Relaxed structures from a DFT study of these cases:
- MoO2Cl2 adsorbed on a full inhibitor layer of trichloro(propyl)silane (bound by Si(nPr)Cl3 → SiC3H7* + 3 Cl*; 2.0 per nm²) on bare Mo(110)
- the reaction MoO2Cl2 → MoOCl2* + O* at a full inhibitor layer of trichloro(propyl)silane (bound by Si(nPr)Cl3 → SiC3H7* + 3 Cl*; 2.0 per nm²) on bare Mo(110)
- the reaction MoO2Cl2 → MoO2Cl* + Cl* at a full inhibitor layer of trichloro(propyl)silane (bound by Si(nPr)Cl3 → SiC3H7* + 3 Cl*; 2.0 per nm²) on bare Mo(110)
- the reaction Mo-[C3H7Si]* + MoO2Cl2 → Mo-MoOCl2(O[C3H7Si])* at a full inhibitor layer of trichloro(propyl)silane (bound by Si(nPr)Cl3 → SiC3H7* + 3 Cl*; 2.0 per nm²) on bare Mo(110)
- MoO2Cl2 adsorbed on a full inhibitor layer of trichloro(propyl)silane (bound by Si(nPr)Cl3 → SiC3H7* + 3 Cl*; 2.0 per nm²), less one molecule per cell, on bare Mo(110)
- the reaction MoO2Cl2 → MoO2Cl* + Cl* at a full inhibitor layer of trichloro(propyl)silane (bound by Si(nPr)Cl3 → SiC3H7* + 3 Cl*; 2.0 per nm²), less one molecule per cell, on bare Mo(110)

They can include metastable forms and reference structures, such as a clean host or a free molecule. Learned potentials proposed many of the starting structures, and made any amorphous part.

A slab (C9Cl11H21Mo89O2Si3), relaxed in r2SCAN+rVV10 with the first 44 atoms held:
135
Lattice="12.9631 0 0 -6.1003 11.8623 0 0 0 27.5" pbc="T T F"
Mo 6.482 0 6
Mo 9.15 0.539 6
Mo 11.819 1.078 6
Mo 1.525 1.618 6
Mo 4.194 2.157 6
Mo 6.863 2.696 6
Mo 9.532 3.235 6
Mo -0.762 3.774 6
Mo 1.906 4.314 6
Mo 4.575 4.853 6
Mo 7.244 5.392 6
Mo -3.05 5.931 6
Mo -0.381 6.47 6
Mo 2.288 7.01 6
Mo 4.957 7.549 6
Mo 7.625 8.088 6
Mo -2.669 8.627 6
Mo 0 9.166 6
Mo 2.669 9.706 6
Mo 5.338 10.245 6
Mo -4.957 10.784 6
Mo -2.288 11.323 6
Mo 0 0 8.223
Mo 2.669 0.539 8.223
Mo 5.338 1.078 8.223
Mo 8.007 1.618 8.223
Mo 10.676 2.157 8.223
Mo 0.381 2.696 8.223
Mo 3.05 3.235 8.223
Mo 5.719 3.774 8.223
Mo 8.388 4.314 8.223
Mo -1.906 4.853 8.223
Mo 0.763 5.392 8.223
Mo 3.431 5.931 8.223
Mo 6.1 6.47 8.223
Mo 8.769 7.01 8.223
Mo -1.525 7.549 8.223
Mo 1.144 8.088 8.223
Mo 3.813 8.627 8.223
Mo 6.482 9.166 8.223
Mo -3.813 9.706 8.223
Mo -1.144 10.245 8.223
Mo 1.525 10.784 8.223
Mo 4.194 11.323 8.223
Mo 9.178 0.506 10.423
Mo 11.825 1.095 10.442
Mo 4.201 2.147 10.444
Mo 6.886 2.67 10.417
Mo 9.544 3.252 10.417
Mo -0.422 6.471 10.413
Mo 2.284 7.021 10.43
Mo -2.666 8.634 10.429
Mo -0.035 9.195 10.429
Mo 2.679 9.702 10.444
Mo -4.965 10.786 10.411
Mo 0.385 11.853 10.438
Mo 1.531 1.614 10.458
Mo -0.752 3.78 10.457
Mo 1.909 4.31 10.495
Mo 4.566 4.852 10.454
Mo 7.254 5.395 10.457
Mo 9.905 5.922 10.484
Mo 4.935 7.537 10.511
Mo 7.6 8.081 10.493
Mo 5.334 10.229 10.534
Mo -2.275 11.326 10.487
Mo 2.639 0.526 12.525
Mo 8.033 1.665 12.515
Mo 5.77 3.729 12.498
Mo 8.781 7.027 12.512
Mo 1.086 8.075 12.49
Mo 10.639 2.173 12.561
Mo 0.737 5.51 12.587
Mo -3.859 9.699 12.634
Mo -1.14 10.22 12.595
Mo 1.518 10.801 12.631
Mo 4.15 11.342 12.592
Mo 0.013 0.066 12.676
Mo 0.465 2.63 12.734
Mo 3.076 3.148 12.743
Mo 8.383 4.282 12.735
Mo -1.971 4.818 12.7
Mo 6.521 9.198 12.65
Mo 5.442 1.11 12.83
Mo 3.41 5.879 12.768
Mo 6.012 6.461 12.823
Mo -1.52 7.531 12.756
Mo 3.7 8.483 12.797
O -0.219 4.22 13.85
O 3.535 4.322 14.434
Cl 11.215 0.732 14.488
Si 6.887 2.712 14.451
Cl -2.329 9.187 14.528
Cl 3.092 10.281 14.529
Cl 3.647 1.369 14.597
Cl 7.939 5.997 14.559
Si 1.816 6.952 14.593
Cl 5.47 8.175 14.625
Cl -5.3 10.47 14.575
Cl 0.001 11.204 14.585
Si 5.162 4.831 14.658
Mo 1.542 4.417 14.786
Cl -1.922 6.138 14.81
Cl 0.739 2.163 15.373
H 8.399 0.699 15.956
H -0.331 8.422 16.232
H 2.139 8.825 16.186
C 7.061 2.361 16.302
C 1.736 7.817 16.289
H 9.209 2.193 16.357
C 5.162 5.187 16.503
C 8.34 1.576 16.608
H 6.174 1.788 16.602
H 4.253 5.797 16.601
H 7.044 3.287 16.881
H 6.5 6.844 16.854
C 0.342 7.892 16.911
H 4.891 4.233 16.975
H -0.065 6.886 17.035
H 2.407 7.26 16.952
Cl 1.83 4.682 17.109
H 7.222 5.293 17.191
C 6.291 5.859 17.278
C 8.412 1.139 18.065
H 0.779 9.619 18.149
H 7.566 0.497 18.321
H 9.33 0.583 18.265
C 0.38 8.607 18.256
H 8.389 2.001 18.736
H -0.618 8.684 18.692
C 5.921 6.007 18.751
H 5.007 6.595 18.865
H 1.017 8.071 18.963
H 5.743 5.032 19.209
H 6.716 6.504 19.309

A slab (C6Cl8H14Mo89O2Si2), relaxed in r2SCAN+rVV10 with the first 44 atoms held:
121
Lattice="12.9631 0 0 -6.1003 11.8623 0 0 0 25" pbc="T T F"
Mo 6.482 0 6
Mo 9.15 0.539 6
Mo 11.819 1.078 6
Mo 1.525 1.618 6
Mo 4.194 2.157 6
Mo 6.863 2.696 6
Mo 9.532 3.235 6
Mo -0.762 3.774 6
Mo 1.906 4.314 6
Mo 4.575 4.853 6
Mo 7.244 5.392 6
Mo -3.05 5.931 6
Mo -0.381 6.47 6
Mo 2.288 7.01 6
Mo 4.957 7.549 6
Mo 7.625 8.088 6
Mo -2.669 8.627 6
Mo 0 9.166 6
Mo 2.669 9.706 6
Mo 5.338 10.245 6
Mo -4.957 10.784 6
Mo -2.288 11.323 6
Mo 0 0 8.223
Mo 2.669 0.539 8.223
Mo 5.338 1.078 8.223
Mo 8.007 1.618 8.223
Mo 10.676 2.157 8.223
Mo 0.381 2.696 8.223
Mo 3.05 3.235 8.223
Mo 5.719 3.774 8.223
Mo 8.388 4.314 8.223
Mo -1.906 4.853 8.223
Mo 0.763 5.392 8.223
Mo 3.431 5.931 8.223
Mo 6.1 6.47 8.223
Mo 8.769 7.01 8.223
Mo -1.525 7.549 8.223
Mo 1.144 8.088 8.223
Mo 3.813 8.627 8.223
Mo 6.482 9.166 8.223
Mo -3.813 9.706 8.223
Mo -1.144 10.245 8.223
Mo 1.525 10.784 8.223
Mo 4.194 11.323 8.223
Mo 11.844 1.078 10.432
Mo 9.494 3.239 10.395
Mo -0.738 3.806 10.448
Mo 1.897 4.305 10.447
Mo 4.572 4.852 10.374
Mo 7.24 5.385 10.424
Mo 2.288 7.013 10.446
Mo -2.676 8.636 10.449
Mo -0.018 9.194 10.436
Mo -4.944 10.787 10.396
Mo 6.494 0.002 10.507
Mo 9.156 0.502 10.462
Mo 1.523 1.605 10.484
Mo 4.183 2.154 10.487
Mo 6.843 2.666 10.453
Mo -3.042 5.95 10.48
Mo -0.384 6.478 10.473
Mo 4.968 7.537 10.474
Mo 7.624 8.078 10.467
Mo 2.699 9.705 10.48
Mo 5.348 10.229 10.511
Mo -2.271 11.355 10.485
Mo 10.717 2.267 12.493
Mo 5.71 3.873 12.546
Mo 3.421 5.833 12.537
Mo 1.119 8.093 12.543
Mo 2.622 0.44 12.59
Mo 3.112 3.221 12.633
Mo 8.368 4.326 12.601
Mo -1.999 4.79 12.59
Mo 6.042 6.489 12.637
Mo 8.706 6.95 12.576
Mo 6.543 9.194 12.56
Mo -3.769 9.709 12.588
Mo -1.134 10.196 12.57
Mo 8.099 1.593 12.67
Mo 0.389 2.738 12.737
Mo 0.774 5.444 12.732
Mo 1.506 10.702 12.715
Mo 4.204 11.441 12.695
Mo -6.054 11.797 12.725
Mo -1.49 7.568 12.75
Mo 5.479 1.199 12.928
Mo 3.719 8.572 12.884
O 9.788 1.206 13.982
Si 6.916 2.886 14.431
Si 2.271 6.937 14.413
Cl -3.316 8.176 14.546
Cl 3.473 1.63 14.579
Cl -0.989 5.754 14.571
Cl 5.684 8.042 14.583
Cl 3.187 10.304 14.634
Cl -0.202 11.155 14.616
Mo 11.716 1.36 14.739
O 0.011 2.653 14.729
Cl 7.04 11.346 15.14
H 7.532 5.627 15.592
H 0.047 8.376 15.773
H 9.244 3.847 16.07
C 7.318 2.888 16.276
C 2.407 6.936 16.302
H 7.695 1.882 16.49
C 7.815 5.367 16.617
H 2.957 6.023 16.555
H 3.068 7.776 16.551
C 8.348 3.945 16.694
H 6.384 3.01 16.837
C 0.336 8.314 16.828
Cl 10.797 1.121 16.884
H 8.565 6.09 16.944
H 0.482 6.162 16.904
H 0.944 9.195 17.05
C 1.109 7.034 17.108
H 6.928 5.492 17.244
H -0.575 8.373 17.427
H 8.673 3.723 17.716
H 1.36 6.985 18.172

A slab (C6Cl8H14Mo89O2Si2), relaxed in r2SCAN+rVV10 with the first 44 atoms held:
121
Lattice="12.9631 0 0 -6.1003 11.8623 0 0 0 25" pbc="T T F"
Mo 6.482 0 6
Mo 9.15 0.539 6
Mo 11.819 1.078 6
Mo 1.525 1.618 6
Mo 4.194 2.157 6
Mo 6.863 2.696 6
Mo 9.532 3.235 6
Mo -0.762 3.774 6
Mo 1.906 4.314 6
Mo 4.575 4.853 6
Mo 7.244 5.392 6
Mo -3.05 5.931 6
Mo -0.381 6.47 6
Mo 2.288 7.01 6
Mo 4.957 7.549 6
Mo 7.625 8.088 6
Mo -2.669 8.627 6
Mo 0 9.166 6
Mo 2.669 9.706 6
Mo 5.338 10.245 6
Mo -4.957 10.784 6
Mo -2.288 11.323 6
Mo 0 0 8.223
Mo 2.669 0.539 8.223
Mo 5.338 1.078 8.223
Mo 8.007 1.618 8.223
Mo 10.676 2.157 8.223
Mo 0.381 2.696 8.223
Mo 3.05 3.235 8.223
Mo 5.719 3.774 8.223
Mo 8.388 4.314 8.223
Mo -1.906 4.853 8.223
Mo 0.763 5.392 8.223
Mo 3.431 5.931 8.223
Mo 6.1 6.47 8.223
Mo 8.769 7.01 8.223
Mo -1.525 7.549 8.223
Mo 1.144 8.088 8.223
Mo 3.813 8.627 8.223
Mo 6.482 9.166 8.223
Mo -3.813 9.706 8.223
Mo -1.144 10.245 8.223
Mo 1.525 10.784 8.223
Mo 4.194 11.323 8.223
Mo 9.171 0.499 10.443
Mo 11.806 1.108 10.406
Mo 9.543 3.267 10.428
Mo 4.58 4.849 10.372
Mo 7.255 5.393 10.427
Mo 2.281 7.019 10.448
Mo -2.679 8.623 10.447
Mo -0.011 9.197 10.427
Mo -4.96 10.777 10.438
Mo 1.544 1.618 10.457
Mo 4.191 2.158 10.482
Mo 6.878 2.679 10.456
Mo -0.75 3.771 10.467
Mo 1.886 4.307 10.458
Mo 9.899 5.93 10.454
Mo -0.416 6.453 10.477
Mo 4.972 7.541 10.481
Mo 7.615 8.094 10.468
Mo 2.683 9.712 10.489
Mo 5.297 10.191 10.503
Mo -2.278 11.339 10.508
Mo 0.371 11.856 10.462
Mo 6.781 11.837 12.445
Mo 8.025 1.647 12.533
Mo 5.727 3.875 12.539
Mo 3.447 5.837 12.547
Mo 1.079 8.037 12.541
Mo 10.639 2.173 12.591
Mo 3.155 3.241 12.622
Mo 6.071 6.482 12.634
Mo 8.758 6.954 12.563
Mo -1.497 7.571 12.602
Mo -1.16 10.175 12.563
Mo 2.607 0.552 12.671
Mo 0.408 2.669 12.651
Mo 8.366 4.284 12.665
Mo -1.913 4.777 12.706
Mo 0.832 5.395 12.711
Mo 6.591 9.208 12.728
Mo -3.795 9.709 12.708
Mo 1.505 10.801 12.671
Mo 4.19 11.391 12.699
Mo 5.424 1.18 12.902
Mo 3.714 8.522 12.875
O 0.885 0.908 13.992
Si 6.977 2.848 14.416
Si 2.194 6.887 14.414
Cl -2.679 6.456 14.529
Cl 3.598 1.744 14.624
Cl -0.256 4.178 14.584
Cl 5.602 7.93 14.602
Cl 3.121 10.247 14.602
Cl -0.201 11.14 14.586
Cl 10.779 1.145 14.767
Mo -5.445 10.927 14.798
Cl -3.423 9.788 15.212
H 4.153 4.959 15.733
H 8.041 0.54 16.044
O 6.387 10.531 15.983
C 7.008 3.082 16.294
C 2.17 6.883 16.305
H 8.002 3.473 16.547
H 6.296 3.888 16.493
H 1.781 4.769 16.549
H 1.176 7.249 16.586
H 2.89 7.634 16.651
H 5.757 1.39 16.793
C 3.897 5.074 16.792
C 2.454 5.527 16.961
C 7.817 0.814 17.077
C 6.696 1.84 17.133
H 4.591 5.8 17.224
H 4.064 4.111 17.281
H 8.738 1.217 17.506
H 1.459 11.764 17.619
H 2.218 5.599 18.028
H 6.529 2.147 18.171

A slab (C6Cl8H14Mo89O2Si2), relaxed in r2SCAN+rVV10 with the first 44 atoms held:
121
Lattice="12.9631 0 0 -6.1003 11.8623 0 0 0 25" pbc="T T F"
Mo 6.482 0 6
Mo 9.15 0.539 6
Mo 11.819 1.078 6
Mo 1.525 1.618 6
Mo 4.194 2.157 6
Mo 6.863 2.696 6
Mo 9.532 3.235 6
Mo -0.762 3.774 6
Mo 1.906 4.314 6
Mo 4.575 4.853 6
Mo 7.244 5.392 6
Mo -3.05 5.931 6
Mo -0.381 6.47 6
Mo 2.288 7.01 6
Mo 4.957 7.549 6
Mo 7.625 8.088 6
Mo -2.669 8.627 6
Mo 0 9.166 6
Mo 2.669 9.706 6
Mo 5.338 10.245 6
Mo -4.957 10.784 6
Mo -2.288 11.323 6
Mo 0 0 8.223
Mo 2.669 0.539 8.223
Mo 5.338 1.078 8.223
Mo 8.007 1.618 8.223
Mo 10.676 2.157 8.223
Mo 0.381 2.696 8.223
Mo 3.05 3.235 8.223
Mo 5.719 3.774 8.223
Mo 8.388 4.314 8.223
Mo -1.906 4.853 8.223
Mo 0.763 5.392 8.223
Mo 3.431 5.931 8.223
Mo 6.1 6.47 8.223
Mo 8.769 7.01 8.223
Mo -1.525 7.549 8.223
Mo 1.144 8.088 8.223
Mo 3.813 8.627 8.223
Mo 6.482 9.166 8.223
Mo -3.813 9.706 8.223
Mo -1.144 10.245 8.223
Mo 1.525 10.784 8.223
Mo 4.194 11.323 8.223
Mo 9.151 0.499 10.45
Mo 11.833 1.074 10.422
Mo 6.844 2.668 10.45
Mo 9.511 3.243 10.411
Mo 1.901 4.324 10.428
Mo 4.575 4.853 10.379
Mo 7.248 5.383 10.425
Mo 2.288 7.022 10.442
Mo -0.026 9.202 10.433
Mo -4.933 10.785 10.394
Mo 6.488 -0.001 10.496
Mo 1.543 1.614 10.49
Mo 4.18 2.152 10.498
Mo -0.734 3.805 10.476
Mo -3.032 5.953 10.491
Mo -0.394 6.481 10.478
Mo 4.973 7.533 10.472
Mo 7.623 8.07 10.461
Mo -2.68 8.64 10.453
Mo 2.699 9.708 10.475
Mo 5.339 10.218 10.488
Mo -2.272 11.367 10.507
Mo 10.686 2.194 12.479
Mo 5.727 3.888 12.549
Mo 3.432 5.839 12.534
Mo 1.125 8.106 12.528
Mo 0.399 2.788 12.648
Mo 3.058 3.242 12.642
Mo 8.378 4.335 12.592
Mo 6.052 6.498 12.645
Mo 8.722 6.943 12.574
Mo 6.532 9.193 12.551
Mo -3.781 9.708 12.564
Mo -1.14 10.197 12.58
Mo 6.873 11.821 12.615
Mo 2.603 0.495 12.698
Mo 8.106 1.569 12.655
Mo -1.962 4.779 12.697
Mo 0.804 5.497 12.743
Mo -1.476 7.55 12.744
Mo 1.492 10.703 12.7
Mo 4.2 11.401 12.743
Mo 5.489 1.203 12.902
Mo 3.731 8.572 12.879
O 9.724 1.173 13.979
O -1.167 3.057 14.03
Si 6.956 2.889 14.411
Si 2.28 6.956 14.403
Mo 11.773 1.113 14.544
Cl -3.329 8.201 14.534
Cl 3.643 1.787 14.585
Cl -0.934 5.895 14.617
Cl 5.705 8.067 14.59
Cl 3.14 10.275 14.627
Cl -0.209 11.149 14.627
Cl 1.047 0.019 14.914
H 8.224 5.383 15.552
H 9.502 3.237 15.918
C 7.416 2.771 16.241
C 2.124 7.017 16.283
H 0.148 7.898 16.345
H 7.54 1.7 16.439
H 1.445 9.061 16.46
Cl 11.239 0.239 16.635
C 8.697 3.537 16.598
C 8.518 5.047 16.554
H 1.831 6.016 16.622
H 3.124 7.205 16.693
H 6.572 3.115 16.85
H 9.444 5.565 16.811
C 1.132 8.068 16.794
H 7.741 5.374 17.249
H 9.017 3.231 17.599
C 1.017 8.053 18.313
H 0.676 7.079 18.67
H 0.308 8.806 18.662
H 1.983 8.259 18.779

A slab (C6Cl6H14Mo88Si2), relaxed in r2SCAN+rVV10 with the first 44 atoms held:
116
Lattice="12.9631 0 0 -6.1003 11.8623 0 0 0 27.5" pbc="T T F"
Mo 6.482 0 6
Mo 9.15 0.539 6
Mo 11.819 1.078 6
Mo 1.525 1.618 6
Mo 4.194 2.157 6
Mo 6.863 2.696 6
Mo 9.532 3.235 6
Mo -0.762 3.774 6
Mo 1.906 4.314 6
Mo 4.575 4.853 6
Mo 7.244 5.392 6
Mo -3.05 5.931 6
Mo -0.381 6.47 6
Mo 2.288 7.01 6
Mo 4.957 7.549 6
Mo 7.625 8.088 6
Mo -2.669 8.627 6
Mo 0 9.166 6
Mo 2.669 9.706 6
Mo 5.338 10.245 6
Mo -4.957 10.784 6
Mo -2.288 11.323 6
Mo 0 0 8.223
Mo 2.669 0.539 8.223
Mo 5.338 1.078 8.223
Mo 8.007 1.618 8.223
Mo 10.676 2.157 8.223
Mo 0.381 2.696 8.223
Mo 3.05 3.235 8.223
Mo 5.719 3.774 8.223
Mo 8.388 4.314 8.223
Mo -1.906 4.853 8.223
Mo 0.763 5.392 8.223
Mo 3.431 5.931 8.223
Mo 6.1 6.47 8.223
Mo 8.769 7.01 8.223
Mo -1.525 7.549 8.223
Mo 1.144 8.088 8.223
Mo 3.813 8.627 8.223
Mo 6.482 9.166 8.223
Mo -3.813 9.706 8.223
Mo -1.144 10.245 8.223
Mo 1.525 10.784 8.223
Mo 4.194 11.323 8.223
Mo 9.167 0.497 10.437
Mo 11.828 1.083 10.422
Mo 9.539 3.232 10.426
Mo 1.909 4.323 10.439
Mo 4.576 4.855 10.384
Mo 7.247 5.38 10.429
Mo -0.025 9.194 10.434
Mo -4.956 10.805 10.409
Mo 1.533 1.634 10.471
Mo 4.188 2.166 10.491
Mo 6.861 2.678 10.456
Mo -0.748 3.788 10.474
Mo -3.043 5.938 10.494
Mo -0.387 6.474 10.473
Mo 2.287 7.02 10.452
Mo 4.966 7.538 10.482
Mo 7.627 8.084 10.477
Mo -2.679 8.64 10.451
Mo 2.681 9.71 10.474
Mo 5.329 10.22 10.498
Mo -2.281 11.356 10.496
Mo 0.374 11.858 10.481
Mo 8.076 1.65 12.541
Mo 0.355 2.674 12.549
Mo 1.108 8.106 12.528
Mo 2.596 0.446 12.62
Mo 10.685 2.179 12.599
Mo 3.096 3.234 12.639
Mo 5.71 3.879 12.561
Mo -1.975 4.758 12.597
Mo 3.416 5.847 12.558
Mo 6.042 6.495 12.644
Mo 8.706 6.951 12.564
Mo 6.553 9.257 12.573
Mo -3.769 9.73 12.648
Mo -1.137 10.193 12.574
Mo 4.262 11.422 12.585
Mo -6.086 11.854 12.592
Mo 8.366 4.313 12.684
Mo 0.789 5.43 12.722
Mo 1.544 10.78 12.68
Mo -1.478 7.572 12.75
Mo 5.447 1.192 12.9
Mo 3.732 8.561 12.905
Si 6.965 2.813 14.414
Si 2.243 6.975 14.41
Cl 3.485 1.637 14.585
Cl -0.964 5.737 14.589
Cl 5.705 8.089 14.583
Cl -3.335 8.15 14.561
Cl 3.27 10.457 14.593
Cl -0.171 11.155 14.605
H 8.749 4.997 15.35
H 0.098 8.027 16.213
C 7.091 2.871 16.3
C 2.002 7.005 16.282
H 9.248 2.808 16.429
C 8.658 4.877 16.44
H 1.464 9.09 16.439
H 1.62 6.025 16.59
H 6.926 1.849 16.66
H 6.255 3.476 16.672
C 1.055 8.121 16.738
C 8.426 3.421 16.815
H 7.828 5.511 16.762
H 2.986 7.12 16.751
H 9.579 5.266 16.879
H 8.452 3.319 17.906
C 0.821 8.101 18.244
H 0.145 8.902 18.549
H 0.383 7.151 18.558
H 1.761 8.228 18.787

A slab (C6Cl6H14Mo88Si2), relaxed in r2SCAN+rVV10 with the first 44 atoms held:
116
Lattice="12.9631 0 0 -6.1003 11.8623 0 0 0 27.5" pbc="T T F"
Mo 6.482 0 6
Mo 9.15 0.539 6
Mo 11.819 1.078 6
Mo 1.525 1.618 6
Mo 4.194 2.157 6
Mo 6.863 2.696 6
Mo 9.532 3.235 6
Mo -0.762 3.774 6
Mo 1.906 4.314 6
Mo 4.575 4.853 6
Mo 7.244 5.392 6
Mo -3.05 5.931 6
Mo -0.381 6.47 6
Mo 2.288 7.01 6
Mo 4.957 7.549 6
Mo 7.625 8.088 6
Mo -2.669 8.627 6
Mo 0 9.166 6
Mo 2.669 9.706 6
Mo 5.338 10.245 6
Mo -4.957 10.784 6
Mo -2.288 11.323 6
Mo 0 0 8.223
Mo 2.669 0.539 8.223
Mo 5.338 1.078 8.223
Mo 8.007 1.618 8.223
Mo 10.676 2.157 8.223
Mo 0.381 2.696 8.223
Mo 3.05 3.235 8.223
Mo 5.719 3.774 8.223
Mo 8.388 4.314 8.223
Mo -1.906 4.853 8.223
Mo 0.763 5.392 8.223
Mo 3.431 5.931 8.223
Mo 6.1 6.47 8.223
Mo 8.769 7.01 8.223
Mo -1.525 7.549 8.223
Mo 1.144 8.088 8.223
Mo 3.813 8.627 8.223
Mo 6.482 9.166 8.223
Mo -3.813 9.706 8.223
Mo -1.144 10.245 8.223
Mo 1.525 10.784 8.223
Mo 4.194 11.323 8.223
Mo 9.169 0.5 10.433
Mo 11.832 1.082 10.437
Mo 9.548 3.24 10.442
Mo 4.575 4.855 10.381
Mo 7.252 5.385 10.434
Mo -0.391 6.46 10.447
Mo -0.013 9.196 10.428
Mo -4.96 10.802 10.414
Mo 1.539 1.614 10.455
Mo 4.19 2.167 10.487
Mo 6.861 2.679 10.455
Mo -0.756 3.783 10.467
Mo 1.892 4.312 10.454
Mo 9.896 5.937 10.452
Mo 2.284 7.02 10.461
Mo 4.965 7.541 10.482
Mo 7.628 8.092 10.479
Mo -2.675 8.633 10.451
Mo 2.675 9.706 10.485
Mo 5.325 10.216 10.495
Mo -2.28 11.351 10.499
Mo 0.374 11.858 10.473
Mo 8.065 1.642 12.54
Mo 0.005 0.007 12.593
Mo 2.588 0.457 12.616
Mo 10.635 2.129 12.613
Mo 0.327 2.678 12.585
Mo 3.12 3.225 12.62
Mo 5.726 3.876 12.564
Mo -1.926 4.812 12.602
Mo 3.421 5.838 12.561
Mo 6.051 6.492 12.635
Mo 8.739 6.951 12.581
Mo -1.529 7.578 12.614
Mo 1.063 8.053 12.555
Mo 6.552 9.247 12.585
Mo -1.143 10.22 12.571
Mo 4.251 11.402 12.593
Mo 8.4 4.317 12.671
Mo 0.801 5.416 12.718
Mo -3.782 9.728 12.659
Mo 1.536 10.777 12.671
Mo 5.449 1.18 12.892
Mo 3.714 8.518 12.907
Si 6.992 2.841 14.418
Si 2.197 6.913 14.433
Cl 3.482 1.65 14.584
Cl -0.381 4.175 14.561
Cl -3.193 8.096 14.555
Cl 5.683 8.078 14.58
Cl 3.245 10.421 14.591
Cl -0.176 11.16 14.612
H 9.782 2.908 15.525
H 4.458 5.269 15.683
H 8.352 0.923 16.183
C 7.117 2.696 16.302
H 2.126 4.58 16.309
C 2.129 6.744 16.317
H 6.182 2.234 16.639
C 9.65 2.598 16.568
H 1.081 6.907 16.593
C 8.329 1.863 16.747
H 7.152 3.699 16.74
C 4.136 5.226 16.728
H 10.5 1.968 16.839
C 2.628 5.393 16.846
H 2.703 7.565 16.76
H 4.459 4.264 17.131
H 9.684 3.502 17.182
H 4.662 6.015 17.272
H 8.204 1.586 17.799
H 2.331 5.296 17.896
